Relaxed structures: Y2ZnSe4

In Y2ZnSe4 at 1.5 GPa, every Zn atom was replaced by Mg, Ca, Mn or Hg. Each began in the structure of Y2ZnSe4, and the atoms and the lattice relaxed at 1.5 GPa within its symmetry.

Y2CaSe4 (P3m1), at 1.5 GPa, relaxed in PBEsol (VASP):
{"group": "P3m1", "cell": {"a": 4.757, "c": 11.836}, "sites": [["Ca", "1b", "1/3", "2/3", 0.7864], ["Se", "1b", "1/3", "2/3", 0.011], ["Se", "1b", "1/3", "2/3", 0.4878], ["Se", "1c", "2/3", "1/3", 0.2636], ["Se", "1c", "2/3", "1/3", 0.7284], ["Y", "1b", "1/3", "2/3", 0.2207], ["Y", "1c", "2/3", "1/3", 0.5022]]}

Y2MnSe4 (P3m1), at 1.5 GPa, spin-polarized, relaxed in PBEsol (VASP):
{"group": "P3m1", "cell": {"a": 4.574, "c": 11.574}, "sites": [["Mn", "1b", "1/3", "2/3", 0.7847], ["Se", "1b", "1/3", "2/3", 0.4776], ["Se", "1b", "1/3", "2/3", 0.987], ["Se", "1c", "2/3", "1/3", 0.269], ["Se", "1c", "2/3", "1/3", 0.7546], ["Y", "1b", "1/3", "2/3", 0.2037], ["Y", "1c", "2/3", "1/3", 0.5234]]}
